Relaxed structures: amorphous SiO2/HfO2 with an oxide layer of 75% Dy and 25% Mo

Each slab has the added oxide between SiO2 below and HfO2 above. Learned potentials melted, quenched and relaxed it. DFT then relaxed only its middle, for up to 12 steps.

A slab (Dy6Hf24Mo2O111Si24), relaxed in r2SCAN:
167
Lattice="10.5 0 0 0 10.5 0 0 0 30" pbc="T T F"
O 7.487 4.775 5.433
O 4.785 4.361 5.542
O 6.222 2.207 5.705
O 2.153 3.563 5.902
O 9.976 4.324 5.866
O 9.567 6.902 5.898
Si 6.265 3.812 5.991
O 1.538 8.068 6.118
O 0.274 1.742 6.192
Si 8.825 5.439 6.196
O 9.984 9.557 6.287
O 6.051 10.086 6.265
O 8.296 1.01 6.358
Si 0.625 3.317 6.436
Si 3.409 4.463 6.425
O 2.889 5.972 6.447
O 4.306 8.141 6.522
Si 10.488 8.053 6.636
Si 6.728 1.001 6.689
Si 9.77 0.587 6.779
Si 2.859 7.511 6.886
Si 5.507 8.925 7.268
O 6.395 3.799 7.611
O 8.242 5.737 7.682
O 6.797 7.999 7.706
O 0.604 3.731 7.99
O 3.838 4.085 7.959
O 6.477 1.127 8.317
O 0.049 7.833 8.288
O 9.853 0.628 8.386
Si 7.15 6.618 8.499
O 2.609 7.785 8.47
Si 5.287 4.387 8.621
O 4.895 9.647 8.586
O 5.663 5.964 8.687
Si 1.258 8.209 9.28
Si 5.621 0.302 9.457
Si 0.812 3.548 9.583
O 1.174 9.793 9.635
Si 0.346 0.702 9.677
O 1.363 1.985 9.709
O 7.971 6.59 9.927
O 5.416 3.766 10.069
O 4.601 1.302 10.194
O 9.852 3.505 10.258
O 1.598 4.805 10.284
O 6.456 9.903 10.563
O 7.617 2.359 10.736
O 0.883 7.37 10.654
O 9.77 0.917 10.903
Si 6.425 3.293 11.232
Si 9.16 2.425 11.272
Si 1.681 6.047 11.36
O 3.205 6.682 11.407
Si 7.531 6.203 11.459
O 6.27 7.214 11.542
Si 4.037 1.784 11.689
O 6.968 4.715 11.841
Si 6.291 8.848 11.796
O 3.364 0.37 12.112
Dy 9.669 8.73 12.133
O 3.18 3.034 12.153
O 5.54 2.44 12.297
O 0.851 9.905 12.276
O 4.814 8.817 12.431
O 8.68 6.578 12.528
O 9.278 2.97 12.744
Si 3.828 7.548 12.661
O 7.515 9.095 12.797
O 1.091 5.813 12.852
Si 2.249 10.083 12.988
O 2.616 8.442 13.352
Dy 4.418 4.085 13.812
O 4.22 6.42 13.751
Dy 9.829 4.601 14.04
O 2.128 0.401 14.342
O 9.632 8.633 14.255
O 5.125 1.063 14.545
Dy 7.669 7.596 14.726
Dy 2.241 6.596 15.016
O 2.773 4.414 15.092
O 5.904 3.949 15.336
O 8.268 5.565 15.307
O 7.78 1.373 15.394
O 10.476 3.009 15.391
Si 10.146 8.973 15.744
Mo 6.199 0.706 15.805
O 1.15 8.383 15.94
O 6.394 9.324 15.867
O 3.798 9.252 16.035
O 10.401 0.034 16.091
O 0.541 5.571 16.066
O 6.115 6.872 16.162
Hf 2.02 10.352 16.184
Hf 1.612 3.525 16.487
O 9.094 8.064 16.604
Hf 6.893 4.78 16.736
O 2.745 1.683 16.812
Hf 9.335 1.893 16.839
O 3.577 6.903 16.859
Mo 4.986 8.127 16.922
O 5.474 1.412 17.277
O 8.05 3.29 17.493
Hf 10.045 6.534 17.577
O 0.445 2.575 17.869
O 8.557 0.471 17.995
O 2.129 4.676 18.125
O 5.282 4.616 18.241
O 4.992 9.619 18.186
O 8.545 5.58 18.303
O 2.079 10.113 18.265
Hf 3.766 0.819 18.435
O 5.443 7.302 18.588
Hf 3.666 5.856 18.779
O 0.605 7.545 18.853
O 3.673 2.318 19.615
Hf 8.552 3.956 19.791
O 3.25 7.606 19.811
Hf 8.529 0.622 19.903
O 7.02 2.291 19.912
Dy 1.326 3.306 19.855
Hf 1.547 8.942 19.869
O 9.679 2.266 19.997
Hf 5.394 3.458 20.003
Hf 5.083 8.774 20.047
O 3.538 10.125 20.349
O 3.572 4.808 20.43
O 10.325 4.798 20.358
O 6.769 9.976 20.399
O 10.38 10.087 20.385
O 6.837 4.852 20.471
O 1.617 3.598 22.074
O 5.119 3.595 22.073
O 8.614 3.596 22.071
O 1.621 8.848 22.078
O 5.114 8.846 22.072
O 8.616 8.845 22.075
O 1.616 0.875 22.27
O 5.114 0.874 22.271
O 8.616 0.872 22.269
O 1.617 6.126 22.269
O 5.117 6.123 22.266
O 8.617 6.125 22.269
Hf 3.366 5.011 22.555
Hf 6.866 5.011 22.555
Hf 10.366 5.013 22.556
Hf 3.365 10.26 22.56
Hf 6.864 10.261 22.557
Hf 10.366 10.262 22.559
Hf 1.616 2.348 23.659
Hf 5.116 2.348 23.659
Hf 8.615 2.349 23.656
Hf 1.618 7.597 23.661
Hf 5.117 7.598 23.657
Hf 8.617 7.598 23.66
O 3.367 3.643 24.031
O 6.866 3.645 24.033
O 10.363 3.645 24.03
O 3.369 8.893 24.037
O 6.863 8.894 24.031
O 10.365 8.893 24.034
O 3.364 1.202 24.085
O 6.866 1.203 24.081
O 10.365 1.203 24.083
O 3.368 6.45 24.081
O 6.867 6.452 24.081
O 10.367 6.452 24.083

A slab (Dy6Hf24Mo2O111Si24), relaxed in r2SCAN:
167
Lattice="10.5 0 0 0 10.5 0 0 0 30" pbc="T T F"
O 8.751 1.072 5.354
O 0.899 1.515 5.471
O 9.747 3.645 5.562
O 7.981 8.925 5.632
O 6.188 0.344 5.832
O 9.071 6.394 5.838
O 3.649 1.097 5.886
Si 9.928 2.061 5.942
Si 7.746 10.481 6.071
O 7.373 4.471 6.21
Si 8.949 4.845 6.343
Si 2.13 1.106 6.469
Si 8.864 7.868 6.513
O 10.311 8.581 6.592
Si 5.07 1.144 6.684
O 5.533 2.681 6.851
O 1.906 10.106 7.046
Si 6.373 3.944 7.361
O 9.815 1.931 7.571
O 2.064 2.247 7.603
O 8.029 0.079 7.677
O 5.334 5.141 7.702
Si 0.784 9.171 7.729
O 9.45 4.824 7.9
O 8.181 7.773 7.998
O 4.922 0.519 8.184
O 1.421 7.861 8.415
Si 9.256 0.728 8.51
O 7.304 3.575 8.655
O 10.433 10.126 8.741
O 3.167 4.187 8.851
Si 4.35 5.271 8.97
O 3.718 6.763 9.05
Si 2.384 2.801 9.066
Si 8.563 4.44 9.197
Si 7.948 7.39 9.545
Si 2.284 7.288 9.618
Si 4.674 0.834 9.77
O 3.324 1.73 9.853
O 8.244 5.844 9.883
O 8.857 1.036 10.022
O 1.14 3.088 10.006
O 6.474 7.497 10.2
O 1.399 6.104 10.285
O 8.96 8.339 10.332
O 9.191 3.604 10.383
O 5.138 5.219 10.398
O 4.519 9.921 10.52
O 5.845 1.633 10.584
O 2.424 8.454 10.739
Si 0.062 3.327 11.161
Si 5.663 6.527 11.243
Si 3.761 8.915 11.527
Si 9.251 0.869 11.597
O 4.587 7.567 11.831
Si 0.996 6.062 11.855
Si 9.312 8.425 11.907
O 10.365 1.979 12.012
O 9.87 9.947 12.046
Si 6.359 1.733 12.132
O 0.345 4.58 12.142
O 10.344 7.159 12.217
O 7.873 1.228 12.342
O 6.311 5.835 12.581
O 6.219 3.228 12.723
O 2.252 6.225 12.787
O 8.14 8.092 12.906
O 3.462 9.638 12.946
O 5.493 0.744 13.051
Si 6.007 4.573 13.608
Si 4.407 0.003 13.951
O 4.537 4.48 14.338
Dy 8.704 6.532 14.271
O 7.18 4.803 14.725
O 3.576 1.083 14.835
Dy 2.695 5.886 14.757
O 0.387 7.333 14.875
O 4.433 7.14 15.013
O 5.027 9.621 15.166
O 7.365 7.888 15.399
O 1.356 9.794 15.681
O 1.872 4.103 15.807
Dy 3.793 2.937 15.851
Mo 5.725 7.785 16.021
O 9.362 5.474 16.23
Mo 0.837 8.266 16.343
Dy 3.494 10.259 16.795
O 1.707 6.48 16.854
O 5.738 2.747 17.049
Dy 7.496 4.489 16.995
Hf 0.426 4.631 17.119
O 6.016 6.296 17.056
O 2.81 1.796 17.424
O 9.321 3.216 17.526
O 9.957 8.344 17.456
O 5.205 8.719 17.487
O 2.33 8.629 17.584
Hf 5.846 1.901 18.843
O 1.086 3.528 18.806
O 4.359 0.415 18.863
O 7.669 0.82 18.91
O 3.86 5.761 18.909
O 0.389 5.908 18.907
O 7.919 5.91 18.943
Hf 2.292 7.101 18.937
O 7.67 8.5 19.035
O 0.493 0.943 19.126
Hf 9.256 2.092 19.169
Dy 5.775 7.276 19.186
Hf 2.381 2.038 19.335
O 7.195 3.347 19.352
Hf 9.376 7.476 19.366
O 4.321 2.998 19.632
O 0.865 8.331 19.796
O 3.69 8.25 19.833
Hf 7.575 9.939 20.515
O 9.453 3.536 20.587
Hf 0.658 4.666 20.574
Hf 3.92 4.709 20.594
Hf 7.769 4.804 20.581
Hf 4.305 9.931 20.633
Hf 0.441 10.073 20.637
O 2.39 0.522 20.93
O 5.837 5.659 20.935
O 5.944 8.781 20.872
O 9.272 8.854 20.884
O 9.278 0.848 21.049
O 5.898 0.871 20.994
O 2.263 3.44 20.961
O 2.269 6.036 20.98
O 9.398 6.091 21.067
O 0.604 4.887 22.714
O 4.095 4.88 22.712
O 7.597 4.881 22.709
O 0.596 10.137 22.709
O 4.097 10.132 22.707
O 7.601 10.13 22.708
O 0.599 2.165 22.9
O 4.098 2.158 22.904
O 7.6 2.157 22.903
O 0.6 7.413 22.903
O 4.098 7.407 22.906
O 7.6 7.407 22.904
Hf 2.346 1.046 23.189
Hf 5.848 1.044 23.191
Hf 9.35 1.045 23.193
Hf 2.348 6.294 23.198
Hf 5.848 6.294 23.195
Hf 9.351 6.296 23.194
Hf 0.6 3.631 24.295
Hf 4.098 3.629 24.295
Hf 7.599 3.629 24.293
Hf 0.6 8.883 24.293
Hf 4.1 8.88 24.292
Hf 7.601 8.88 24.293
O 2.347 2.481 24.719
O 5.849 2.481 24.717
O 9.351 2.481 24.721
O 2.349 4.924 24.674
O 5.847 4.922 24.667
O 9.346 4.923 24.665
O 2.349 7.734 24.722
O 5.849 7.732 24.718
O 9.351 7.732 24.72
O 2.347 10.175 24.662
O 5.848 10.173 24.664
O 9.347 10.173 24.668

A slab (Dy6Hf24Mo2O111Si24), relaxed in r2SCAN:
167
Lattice="10.5 0 0 0 10.5 0 0 0 30" pbc="T T F"
O 8.5 3.417 5.09
O 6.526 1.433 5.609
Si 7.221 2.867 6.01
O 3.839 0.305 6.178
O 5.876 3.805 6.223
Si 9.366 3.855 6.48
Si 5.399 0.698 6.575
O 9.153 5.465 6.632
O 0.466 3.497 6.7
O 6.089 9.77 6.843
O 1.533 9.385 7.03
Si 2.679 0.043 7.326
O 3.312 3.668 7.323
O 8.234 2.994 7.362
O 7.688 7.738 7.42
Si 4.943 3.433 7.534
O 1.906 1.447 7.558
Si 1.785 3.06 7.625
O 5.182 1.82 7.765
Si 8.811 6.591 7.753
O 10.291 7.312 7.945
Si 6.584 8.789 8.01
Si 1.046 8.331 8.209
O 5.242 8.067 8.633
O 5.672 4.279 8.713
O 2.461 7.602 8.652
O 3.459 9.999 8.672
O 8.081 5.749 8.951
O 1.367 3.552 9.121
O 7.314 9.8 9.059
Si 3.756 8.474 9.204
O 0.505 9.265 9.422
Si 6.961 4.732 9.617
O 7.79 3.559 10.344
Si 0.724 3.565 10.601
O 7.28 7.793 10.634
Si 7.515 9.382 10.636
O 10.07 2.406 10.659
O 10.004 7.345 10.775
O 3.91 8.388 10.812
Si 10.375 8.908 10.825
O 6.224 5.485 10.851
O 9.035 9.751 11.087
O 10.442 4.903 11.16
Si 8.604 2.63 11.376
O 2.042 3.451 11.542
O 7.583 1.424 11.689
Si 6.85 6.676 11.719
Si 9.856 6.212 11.909
O 6.547 9.801 11.878
O 0.989 9.126 11.966
O 3.444 1.356 12.408
O 8.29 6.196 12.392
Si 4.222 8.093 12.377
O 5.582 7.225 12.618
Si 2.36 2.497 12.828
Si 7.082 0.464 12.917
O 8.954 3.036 12.903
O 2.838 7.307 12.906
O 0.911 1.801 13.112
O 0.38 6.776 13.115
Si 1.397 8.117 13.153
O 4.177 9.435 13.275
Si 4.16 0.533 13.601
O 5.739 0.999 13.743
Si 10.249 2.713 13.84
O 8.04 0.083 14.136
O 2.914 3.381 14.063
O 0.282 4.163 14.165
Dy 1.97 5.325 14.421
O 1.329 8.923 14.51
O 6.793 4.776 14.673
O 3.385 0.775 14.982
O 9.954 1.773 15.123
Dy 9.938 9.989 15.44
O 8.838 7.917 15.548
O 3.519 7.369 15.745
O 0.438 5.754 16.121
Dy 6.665 1.03 16.203
O 5.463 2.969 16.327
Mo 6.785 4.363 16.295
O 2.962 4.894 16.306
Dy 2.899 9.454 16.257
Dy 3.212 2.57 16.53
O 8.021 2.957 16.483
Si 3.835 6.186 16.748
Mo 9.843 7.006 16.679
O 0.544 8.257 16.85
O 1.134 0.297 16.907
O 4.91 10.391 16.924
O 8.627 0.314 17.014
O 8.104 5.534 16.999
O 5.334 5.58 16.98
Hf 9.946 2.331 17.09
O 1.201 3.163 17.108
O 3.39 6.504 18.313
Dy 1.414 4.997 18.501
O 9.84 6.624 18.544
O 3.137 1.292 18.599
O 6.606 1.267 18.608
O 3.008 9.227 18.632
O 3.384 3.9 18.749
O 9.784 3.884 18.662
O 10.098 1.338 18.832
O 6.622 3.998 18.813
O 6.668 9.262 18.86
Hf 4.897 0.016 18.96
Hf 1.334 0.066 19.006
O 6.608 6.495 19.007
O 10.083 9.334 18.975
Hf 8.329 0.009 19.117
Hf 4.96 5.276 19.226
Hf 8.266 5.323 19.189
O 1.389 6.763 20.112
Hf 3.125 2.598 20.294
Hf 6.602 2.583 20.303
Hf 3.051 7.905 20.253
Hf 10.17 7.881 20.348
Hf 10.122 2.704 20.38
Hf 6.609 7.937 20.375
O 1.392 1.469 20.503
O 4.869 1.479 20.472
O 8.324 1.49 20.542
O 1.321 3.984 20.609
O 4.703 6.738 20.587
O 8.463 6.755 20.635
O 4.811 9.267 20.685
O 4.911 3.996 20.819
O 8.361 4.02 20.81
O 1.426 9.26 20.77
O 8.322 9.264 20.815
O 3.107 2.869 22.447
O 6.604 2.873 22.45
O 10.11 2.877 22.445
O 3.109 8.121 22.438
O 6.609 8.124 22.442
O 10.108 8.126 22.446
O 3.11 0.147 22.64
O 6.611 0.152 22.635
O 10.11 0.153 22.632
O 3.108 5.395 22.634
O 6.61 5.399 22.637
O 10.107 5.403 22.643
Hf 1.355 4.284 22.929
Hf 4.858 4.28 22.928
Hf 8.359 4.287 22.93
Hf 1.359 9.535 22.924
Hf 4.86 9.534 22.924
Hf 8.36 9.536 22.925
Hf 3.109 1.618 24.031
Hf 6.61 1.618 24.03
Hf 10.11 1.62 24.027
Hf 3.11 6.868 24.022
Hf 6.61 6.871 24.025
Hf 10.11 6.873 24.031
O 1.355 2.912 24.403
O 4.855 2.913 24.407
O 8.361 2.912 24.401
O 4.859 5.722 24.448
O 1.361 8.163 24.397
O 4.858 8.163 24.396
O 8.358 8.165 24.398
O 1.358 0.469 24.453
O 4.862 0.471 24.452
O 8.36 0.47 24.453
O 1.361 5.722 24.454
O 8.357 5.723 24.459

A slab (Dy6Hf24Mo2O111Si24), relaxed in r2SCAN:
167
Lattice="10.5 0 0 0 10.5 0 0 0 29" pbc="T T F"
O 1.021 2.878 5.076
O 8.848 3.365 5.056
O 9.662 0.844 5.207
O 3.728 3.622 5.242
O 8.934 8.699 5.204
O 1.872 5.429 5.263
O 8.555 5.945 5.286
O 5.6 1.878 5.544
O 6.349 4.383 5.538
Si 10.038 2.383 5.596
Si 2.183 3.877 5.672
Si 7.954 4.515 5.802
O 3.03 7.819 5.89
Si 8.817 10.15 5.938
Si 5.149 3.364 5.99
Si 9.135 7.288 6.005
O 4.617 9.996 6.059
O 7.244 10.468 6.055
Si 1.817 6.752 6.218
O 0.26 7.228 6.183
Si 5.798 0.552 6.435
Si 4.233 8.568 6.725
O 5.679 7.827 6.92
O 10.024 2.492 7.224
O 2.139 3.711 7.292
O 8.171 4.303 7.418
O 8.223 7.359 7.364
O 9.385 9.998 7.44
O 4.959 3.397 7.618
O 2.187 6.271 7.73
O 5.723 0.973 8.017
Si 6.803 7.678 8.089
Si 9.48 3.697 8.166
O 3.749 8.803 8.239
O 1.15 9.013 8.237
O 0.044 4.913 8.268
Si 1.66 4.864 8.325
Si 10.202 9.527 8.721
Si 5.426 2.366 8.809
O 6.429 6.344 8.966
O 6.876 8.903 9.142
Si 2.49 9.047 9.193
O 6.755 2.861 9.645
O 9.482 3.121 9.65
O 10.374 0.312 9.678
O 9.333 8.55 9.698
O 2.198 4.593 9.8
O 4.285 2.22 9.942
O 2.385 10.485 9.995
O 2.563 7.845 10.267
Si 7.892 8.824 10.455
Si 6.34 6.29 10.568
Si 1.015 0.428 10.793
O 4.808 6.473 11.025
Si 9.969 3.02 11.178
Si 7.014 3.324 11.197
O 7.043 4.971 11.225
O 7.383 7.394 11.193
O 0.594 1.862 11.427
Si 2.004 4.51 11.408
Si 3.376 7.149 11.474
O 7.71 9.956 11.537
Si 4.231 2.318 11.586
O 0.372 4.305 11.689
O 8.475 2.9 11.854
O 3.031 3.385 11.927
O 5.729 2.85 12.046
O 2.454 5.925 12.055
O 1.072 9.914 12.07
O 3.941 0.962 12.344
O 9.97 7.843 12.369
O 3.636 8.127 12.697
Dy 8.611 6.335 13.102
Si 0.116 9.045 13.128
Dy 2.881 10.124 13.603
Dy 7.462 10.002 13.741
O 9.647 10.146 13.838
O 7.745 7.936 14.218
O 7.939 4.754 14.337
O 1.169 8.605 14.301
O 1.253 0.836 14.664
Dy 3.82 6.891 14.684
O 3.438 4.586 14.791
O 8.254 1.282 14.86
O 10.142 6.169 14.993
O 4.017 9.139 15.035
O 10.285 2.991 15.134
Mo 10.131 1.246 15.238
O 5.136 2.296 15.359
O 5.575 6.937 15.78
Hf 9.057 4.601 15.879
Mo 3.973 3.461 16.035
Hf 0.479 7.614 15.985
O 6.522 9.798 15.972
Hf 7.298 7.693 16.232
O 2.372 6.934 16.25
Dy 6.911 1.56 16.583
O 9.307 8.511 16.676
O 2.713 2.555 16.834
Hf 4.55 9.624 16.835
O 10.047 0.907 16.993
O 7.83 3.454 17.042
O 8.219 6.026 17.104
O 2.697 10.246 17.234
O 4.747 4.417 17.332
O 5.003 0.944 17.842
O 10.109 4.429 17.919
O 0.589 7.509 18.113
O 4.487 8.107 18.076
O 7.292 8.123 18.261
Dy 2.603 6.917 18.4
O 7.713 1.025 18.554
Hf 2.879 1.072 18.688
Hf 7.959 4.545 18.79
Hf 9.247 7.92 18.776
O 2.34 4.799 18.903
Hf 9.614 1.067 19.093
O 1.051 1.984 19.112
O 6.389 5.77 19.26
O 6.421 3.199 19.398
Hf 0.651 3.973 19.439
Hf 4.767 4.447 19.413
Hf 5.765 7.779 19.557
Hf 5.948 1.044 19.652
O 9.399 9.704 19.749
O 3.905 2.582 19.836
O 9.007 6.177 19.822
O 9.148 2.932 19.863
O 3.541 10.175 19.878
O 4.07 6.361 19.968
O 6.291 9.683 19.987
O 5.088 1.021 21.534
O 10.335 1.018 21.515
O 5.085 4.519 21.533
O 10.335 4.513 21.518
O 5.088 8.015 21.532
O 10.335 8.018 21.516
O 2.559 1.017 21.721
O 7.806 1.014 21.718
O 2.561 4.513 21.724
O 7.806 4.515 21.712
O 2.562 8.018 21.723
O 7.807 8.014 21.709
Hf 3.677 2.765 22.019
Hf 8.924 2.765 21.996
Hf 3.678 6.266 22.017
Hf 8.926 6.264 21.996
Hf 3.676 9.768 22.016
Hf 8.924 9.764 21.995
Hf 1.083 1.014 23.104
Hf 6.342 1.013 23.116
Hf 1.087 4.512 23.106
Hf 6.343 4.514 23.113
Hf 1.087 8.015 23.104
Hf 6.344 8.012 23.111
O 2.235 2.762 23.541
O 5.048 2.769 23.493
O 7.491 2.766 23.529
O 10.293 2.764 23.471
O 2.233 6.265 23.533
O 5.047 6.266 23.492
O 7.491 6.265 23.527
O 10.294 6.266 23.471
O 2.232 9.765 23.537
O 5.047 9.768 23.488
O 7.49 9.759 23.529
O 10.291 9.77 23.47

A slab (Dy6Hf24Mo2O111Si24), relaxed in r2SCAN:
167
Lattice="10.5 0 0 0 10.5 0 0 0 30" pbc="T T F"
O 0.058 4.29 5.328
O 0.013 8.662 5.32
O 9.067 2.102 5.436
O 8.322 10.027 5.399
O 1.52 6.485 5.57
O 8.272 7.332 5.593
O 6.614 1.457 5.717
O 2.605 4.09 5.693
O 2.578 8.879 5.659
O 8.034 4.657 5.79
Si 9.26 3.594 5.997
Si 1.286 8.006 6.048
Si 9.034 8.709 5.969
Si 8.101 0.973 6.072
Si 1.323 4.971 6.067
O 4.821 10.1 6.083
O 4.25 2.17 6.177
O 4.728 7.453 6.214
O 4.949 4.838 6.515
Si 3.943 8.838 6.51
Si 5.319 1.043 6.573
Si 3.852 3.66 6.605
Si 8.076 6.075 6.597
Si 5.199 6.271 7.22
O 6.773 6.34 7.481
O 9.481 3.463 7.614
O 9.126 8.83 7.594
O 8.233 0.871 7.695
O 1.112 4.947 7.695
O 9.29 6.03 7.678
O 1.049 8.034 7.66
O 3.565 8.89 8.089
O 5.707 0.946 8.163
O 3.523 3.583 8.165
Si 10.117 4.784 8.318
Si 10.39 8.672 8.596
O 4.507 6.543 8.667
Si 7.152 0.854 8.914
O 1.491 1.993 8.942
O 0.34 10.157 9.005
Si 2.853 2.833 9.401
Si 4.022 7.989 9.382
O 7.45 2.275 9.792
Si 0.76 0.872 9.914
O 10.15 4.71 9.896
O 9.942 7.827 9.884
O 7.306 10.169 9.905
O 3.95 1.982 10.193
O 2.579 8.073 10.262
O 2.336 3.973 10.43
O 5.106 8.457 10.44
O 9.983 1.521 10.707
O 1.698 0.116 11.136
Si 8.51 2.089 11.118
Dy 5.616 2.59 11.299
Si 9.843 4.749 11.473
O 5.649 4.858 11.46
Si 9.666 7.789 11.496
Si 1.984 8.945 11.466
O 8.714 3.604 11.721
Dy 6.549 9.508 11.756
O 9.411 6.224 11.904
Si 2.228 4.263 11.998
O 7.49 1.338 12.089
O 0.622 8.33 12.069
O 8.433 8.588 12.069
O 3.017 5.726 12.152
O 0.66 4.372 12.35
O 4.913 1.046 12.636
Mo 4.794 5.826 12.648
O 3.024 9.111 12.748
O 2.953 3.17 12.94
O 5.634 7.354 13.072
Dy 2.552 0.956 13.337
O 4.852 4.824 14.025
Si 5.606 1.005 14.143
O 6.418 10.118 14.148
Si 2.89 8.647 14.383
O 2.754 7.049 14.498
O 6.337 2.381 14.676
O 4.159 1.106 14.945
O 1.91 9.837 14.866
O 1.615 2.013 15.105
Dy 6.183 8.174 15.132
O 4.186 8.982 15.315
Dy 3.627 3.3 15.389
O 9.585 3.237 15.618
O 9.349 0.271 15.791
O 1.55 4.366 15.84
O 6.922 5.175 15.799
Si 0.64 2.976 16.007
Hf 7.629 3.326 15.97
Hf 2.288 6.156 16.27
O 0.783 7.391 16.42
O 4.098 5.086 16.543
Dy 3.086 0.071 16.747
O 7.206 9.274 16.793
O 5.457 7.397 17.001
Mo 8.488 0.02 17.206
O 7.457 1.574 17.218
O 3.743 2.213 17.337
O 0.757 2.442 17.534
Hf 5.876 5.5 17.527
O 7.057 3.856 17.89
O 9.681 9.33 18.077
O 2.361 6.508 18.291
Hf 0.54 7.677 18.331
O 9.892 6.074 18.429
O 1.936 9.371 18.352
O 4.522 9.961 18.425
Hf 6.068 8.534 18.582
O 9.108 1.152 18.916
O 7.091 6.692 18.915
O 4.589 4.694 19.148
Hf 3.977 2.717 19.195
Hf 7.578 2.604 19.432
O 7.364 9.802 19.368
Hf 0.313 2.213 19.458
O 9.385 3.702 19.616
O 5.667 1.939 19.81
O 4.561 7.742 19.751
Hf 3.213 9.271 19.831
O 2.359 1.851 19.931
Hf 8.736 5.864 19.965
Hf 3.322 6.041 20.016
Hf 9.234 9.73 20.142
O 9.92 7.887 20.255
O 0.392 0.339 20.458
O 2.12 4.53 20.491
O 7.118 4.427 20.574
O 2.123 7.618 20.722
O 7.975 1.868 21.414
O 3.026 10.177 21.629
O 0.076 2.503 21.655
O 10.203 5.682 21.718
O 8.002 6.806 21.839
O 8.174 9.637 21.895
O 4.585 6.021 21.955
O 5.49 9.395 22.037
Hf 1.379 0.844 22.236
Hf 1.093 4.189 22.201
Hf 6.077 4.502 22.222
Hf 6.519 0.741 22.304
O 5.382 2.58 22.377
Hf 0.985 7.451 22.458
O 0.527 9.42 22.573
O 2.406 2.74 22.728
Hf 6.657 7.924 22.984
Hf 9.076 2.425 23.147
O 2.021 5.646 23.207
O 7.71 3.921 23.268
Hf 8.865 5.733 23.364
Hf 3.865 9.56 23.439
Hf 9.249 9.704 23.605
O 6.587 5.996 23.67
O 2.568 7.974 23.665
O 7.899 0.882 23.812
O 10.397 0.976 23.757
Hf 3.992 2.331 23.81
O 10.173 4.114 23.789
Hf 3.875 6.234 23.77
O 9.948 7.393 23.85
O 5.183 0.641 23.93
O 2.67 0.623 23.969
O 4.953 7.946 24.203
O 4.322 4.281 24.284
O 7.716 8.682 24.377
